Relaxed surfaces of Tc3P (C2/m)

Miller indices refer to the conventional cell with roughly a = 9.7 Å, b = 2.9 Å, c = 8.6 Å, beta = 117.3°. A slab's termination, or an adsorbate's site, needn't be the most stable one. Unless it was free, the lattice is the bulk crystal's, which may come from another functional.

A (100) slab (4 P and 12 Tc atoms), relaxed in r2SCAN:
16
Lattice="2.8838 0 0 0 8.5742 0 0 0 21.0341" pbc="T T F"
P 1.442 7.406 7.218
Tc 0 0.825 7.338
Tc 0 5.428 7.353
Tc 1.442 3.12 7.558
Tc 0 7.426 9.183
P 0 3.079 9.407
Tc 1.442 1.121 9.496
Tc 1.442 5.15 9.521
Tc 1.442 3.139 11.513
Tc 1.442 7.167 11.538
P 0 5.209 11.627
Tc 0 0.863 11.851
Tc 1.442 5.169 13.477
Tc 0 2.861 13.681
Tc 0 7.464 13.696
P 1.442 0.883 13.816

A (100) slab with N added as an adsorbate (1 N, 12 P and 36 Tc atoms), relaxed in r2SCAN with the first 24 atoms held:
49
Lattice="8.6515 0 0 -2.8838 8.5742 0 0 0 21.0341" pbc="T T F"
P -1.442 7.406 5.968
P 1.442 7.406 5.968
P 4.326 7.406 5.968
Tc 0 0.825 6.088
Tc 2.884 0.825 6.088
Tc 5.768 0.825 6.088
Tc 0 5.428 6.103
Tc 2.884 5.428 6.103
Tc 5.768 5.428 6.103
Tc 1.442 3.12 6.308
Tc 4.326 3.12 6.308
Tc 7.21 3.12 6.308
Tc 0 7.426 7.933
Tc 2.884 7.426 7.933
Tc 5.768 7.426 7.933
Tc 1.442 1.121 8.246
Tc 4.326 1.121 8.246
Tc 7.21 1.121 8.246
P 0 3.079 8.157
P 2.884 3.079 8.157
P 5.768 3.079 8.157
Tc -1.442 5.15 8.271
Tc 1.442 5.15 8.271
Tc 4.326 5.15 8.271
Tc 1.443 3.118 10.225
Tc 7.21 3.14 10.265
Tc 4.33 3.165 10.268
Tc -1.441 7.175 10.286
Tc 1.444 7.17 10.304
Tc 4.325 7.173 10.289
P -0.01 5.206 10.378
P 2.898 5.203 10.391
P 5.767 5.22 10.387
Tc -0.004 0.865 10.602
Tc 2.894 0.852 10.615
Tc 5.765 0.854 10.616
Tc -1.47 5.161 12.228
Tc 4.364 5.155 12.239
Tc 1.438 5.145 12.267
Tc 0.005 2.882 12.423
Tc 2.87 2.899 12.425
Tc 5.781 2.908 12.428
Tc 5.773 7.485 12.435
P 4.33 0.994 12.53
Tc -0.011 7.531 12.546
Tc 2.89 7.53 12.545
P 1.437 0.928 12.565
P 7.215 0.921 12.569
N 1.438 6.639 13.466

A (100) slab with N added as an adsorbate (1 N, 12 P and 36 Tc atoms), relaxed in r2SCAN with the first 24 atoms held:
49
Lattice="8.6515 0 0 -2.8838 8.5742 0 0 0 21.0341" pbc="T T F"
P -1.442 7.406 5.968
P 1.442 7.406 5.968
P 4.326 7.406 5.968
Tc 0 0.825 6.088
Tc 2.884 0.825 6.088
Tc 5.768 0.825 6.088
Tc 0 5.428 6.103
Tc 2.884 5.428 6.103
Tc 5.768 5.428 6.103
Tc 1.442 3.12 6.308
Tc 4.326 3.12 6.308
Tc 7.21 3.12 6.308
Tc 0 7.426 7.933
Tc 2.884 7.426 7.933
Tc 5.768 7.426 7.933
Tc 1.442 1.121 8.246
Tc 4.326 1.121 8.246
Tc 7.21 1.121 8.246
P 0 3.079 8.157
P 2.884 3.079 8.157
P 5.768 3.079 8.157
Tc -1.442 5.15 8.271
Tc 1.442 5.15 8.271
Tc 4.326 5.15 8.271
Tc 4.326 3.139 10.26
Tc 1.433 3.158 10.281
Tc 7.216 3.156 10.284
P 2.907 5.226 10.328
P 5.748 5.225 10.321
Tc -1.445 7.155 10.311
Tc 1.438 7.155 10.315
Tc 4.327 7.189 10.279
P 0 5.205 10.37
Tc -0.001 0.875 10.631
Tc 2.888 0.869 10.623
Tc 5.765 0.871 10.625
Tc 4.337 5.178 12.201
Tc -1.438 5.133 12.302
Tc 1.438 5.132 12.304
Tc 2.888 2.894 12.415
Tc 5.765 2.882 12.424
Tc 2.931 7.485 12.439
Tc 5.717 7.48 12.434
Tc -0.005 2.794 12.476
Tc -0.012 7.478 12.529
P 1.487 0.887 12.582
P 4.305 0.887 12.581
P 7.187 0.877 12.625
N 0.004 5.693 13.469

A (100) slab with N added as an adsorbate (1 N, 12 P and 36 Tc atoms), relaxed in r2SCAN with the first 24 atoms held:
49
Lattice="8.6515 0 0 -2.8838 8.5742 0 0 0 21.0341" pbc="T T F"
P -1.442 7.406 5.968
P 1.442 7.406 5.968
P 4.326 7.406 5.968
Tc 0 0.825 6.088
Tc 2.884 0.825 6.088
Tc 5.768 0.825 6.088
Tc 0 5.428 6.103
Tc 2.884 5.428 6.103
Tc 5.768 5.428 6.103
Tc 1.442 3.12 6.308
Tc 4.326 3.12 6.308
Tc 7.21 3.12 6.308
Tc 0 7.426 7.933
Tc 2.884 7.426 7.933
Tc 5.768 7.426 7.933
Tc 1.442 1.121 8.246
Tc 4.326 1.121 8.246
Tc 7.21 1.121 8.246
P 0 3.079 8.157
P 2.884 3.079 8.157
P 5.768 3.079 8.157
Tc -1.442 5.15 8.271
Tc 1.442 5.15 8.271
Tc 4.326 5.15 8.271
Tc 4.324 3.145 10.261
Tc 1.438 3.168 10.288
Tc 7.215 3.168 10.291
P 2.912 5.237 10.308
P 5.736 5.238 10.313
Tc -1.437 7.159 10.304
Tc 1.433 7.16 10.308
Tc 4.321 7.205 10.282
P -0.002 5.219 10.366
Tc 0 0.891 10.627
Tc 2.891 0.878 10.636
Tc 5.76 0.885 10.631
Tc 4.319 5.186 12.197
Tc -1.441 5.203 12.311
Tc 1.44 5.203 12.309
Tc 2.923 2.882 12.419
Tc 5.727 2.873 12.423
Tc 2.886 7.47 12.437
Tc 5.76 7.461 12.422
Tc 0.003 2.867 12.509
Tc 0.004 7.541 12.478
P 1.419 0.901 12.581
P 4.332 0.903 12.633
P 7.226 0.897 12.576
N -0.001 4.74 13.476

A (100) slab with O added as an adsorbate (1 O, 12 P and 36 Tc atoms), relaxed in r2SCAN with the first 24 atoms held:
49
Lattice="8.6515 0 0 -2.8838 8.5742 0 0 0 21.0341" pbc="T T F"
P -1.442 7.406 5.968
P 1.442 7.406 5.968
P 4.326 7.406 5.968
Tc 0 0.825 6.088
Tc 2.884 0.825 6.088
Tc 5.768 0.825 6.088
Tc 0 5.428 6.103
Tc 2.884 5.428 6.103
Tc 5.768 5.428 6.103
Tc 1.442 3.12 6.308
Tc 4.326 3.12 6.308
Tc 7.21 3.12 6.308
Tc 0 7.426 7.933
Tc 2.884 7.426 7.933
Tc 5.768 7.426 7.933
Tc 1.442 1.121 8.246
Tc 4.326 1.121 8.246
Tc 7.21 1.121 8.246
P 0 3.079 8.157
P 2.884 3.079 8.157
P 5.768 3.079 8.157
Tc -1.442 5.15 8.271
Tc 1.442 5.15 8.271
Tc 4.326 5.15 8.271
Tc 1.441 3.137 10.259
Tc 4.327 3.127 10.27
Tc 7.21 3.129 10.271
Tc -1.44 7.156 10.28
Tc 1.442 7.194 10.253
Tc 4.326 7.17 10.284
P 0.014 5.229 10.41
P 2.874 5.234 10.4
P 5.768 5.201 10.367
Tc 0.005 0.887 10.605
Tc 2.878 0.89 10.606
Tc 5.773 0.875 10.592
Tc -1.484 5.184 12.232
Tc 4.367 5.182 12.228
Tc 1.453 5.217 12.276
Tc 5.768 2.844 12.429
Tc 0.003 7.439 12.432
Tc 2.882 7.446 12.434
Tc 5.763 7.439 12.436
P 1.444 0.791 12.548
P 4.323 0.864 12.545
P 7.216 0.871 12.547
Tc -0.002 2.806 12.512
Tc 2.891 2.807 12.513
O 1.445 3.717 13.574

A (100) slab with O added as an adsorbate (1 O, 12 P and 36 Tc atoms), relaxed in r2SCAN with the first 24 atoms held:
49
Lattice="8.6515 0 0 -2.8838 8.5742 0 0 0 21.0341" pbc="T T F"
P -1.442 7.406 5.968
P 1.442 7.406 5.968
P 4.326 7.406 5.968
Tc 0 0.825 6.088
Tc 2.884 0.825 6.088
Tc 5.768 0.825 6.088
Tc 0 5.428 6.103
Tc 2.884 5.428 6.103
Tc 5.768 5.428 6.103
Tc 1.442 3.12 6.308
Tc 4.326 3.12 6.308
Tc 7.21 3.12 6.308
Tc 0 7.426 7.933
Tc 2.884 7.426 7.933
Tc 5.768 7.426 7.933
Tc 1.442 1.121 8.246
Tc 4.326 1.121 8.246
Tc 7.21 1.121 8.246
P 0 3.079 8.157
P 2.884 3.079 8.157
P 5.768 3.079 8.157
Tc -1.442 5.15 8.271
Tc 1.442 5.15 8.271
Tc 4.326 5.15 8.271
Tc 4.328 3.15 10.259
Tc 7.217 3.147 10.282
Tc 1.435 3.151 10.283
P 5.756 5.212 10.341
Tc -1.444 7.149 10.315
Tc 1.439 7.148 10.315
Tc 4.327 7.176 10.285
P 0 5.187 10.379
P 2.898 5.21 10.35
Tc -0.001 0.86 10.609
Tc 2.89 0.863 10.599
Tc 5.763 0.861 10.611
Tc 4.336 5.171 12.212
Tc -1.421 5.125 12.292
Tc 1.423 5.128 12.296
Tc 2.884 2.876 12.416
Tc 5.773 2.876 12.42
Tc 2.943 7.478 12.442
Tc 5.704 7.485 12.447
Tc -0.005 2.775 12.462
Tc -0.006 7.432 12.481
P 1.499 0.855 12.55
P 4.296 0.863 12.555
P 7.172 0.872 12.623
O 0 5.737 13.605

A (100) slab with O added as an adsorbate (1 O, 12 P and 36 Tc atoms), relaxed in r2SCAN with the first 24 atoms held:
49
Lattice="8.6515 0 0 -2.8838 8.5742 0 0 0 21.0341" pbc="T T F"
P -1.442 7.406 5.968
P 1.442 7.406 5.968
P 4.326 7.406 5.968
Tc 0 0.825 6.088
Tc 2.884 0.825 6.088
Tc 5.768 0.825 6.088
Tc 0 5.428 6.103
Tc 2.884 5.428 6.103
Tc 5.768 5.428 6.103
Tc 1.442 3.12 6.308
Tc 4.326 3.12 6.308
Tc 7.21 3.12 6.308
Tc 0 7.426 7.933
Tc 2.884 7.426 7.933
Tc 5.768 7.426 7.933
Tc 1.442 1.121 8.246
Tc 4.326 1.121 8.246
Tc 7.21 1.121 8.246
P 0 3.079 8.157
P 2.884 3.079 8.157
P 5.768 3.079 8.157
Tc -1.442 5.15 8.271
Tc 1.442 5.15 8.271
Tc 4.326 5.15 8.271
Tc 4.325 3.147 10.263
Tc 1.439 3.158 10.289
Tc 7.215 3.16 10.29
P 2.893 5.215 10.343
P 5.753 5.218 10.35
Tc -1.44 7.156 10.304
Tc 1.435 7.161 10.302
Tc 4.319 7.175 10.285
P -0.002 5.221 10.376
Tc -0.003 0.869 10.594
Tc 2.893 0.875 10.612
Tc 5.765 0.873 10.613
Tc 4.317 5.18 12.211
Tc -1.423 5.208 12.299
Tc 1.419 5.213 12.292
Tc 2.948 2.85 12.437
Tc 5.709 2.854 12.433
Tc 2.872 7.459 12.434
Tc 5.764 7.462 12.425
P 1.392 0.918 12.542
P 7.241 0.91 12.541
Tc 0.005 2.902 12.465
Tc 0.014 7.557 12.467
P 4.358 0.895 12.644
O -0.004 4.602 13.601
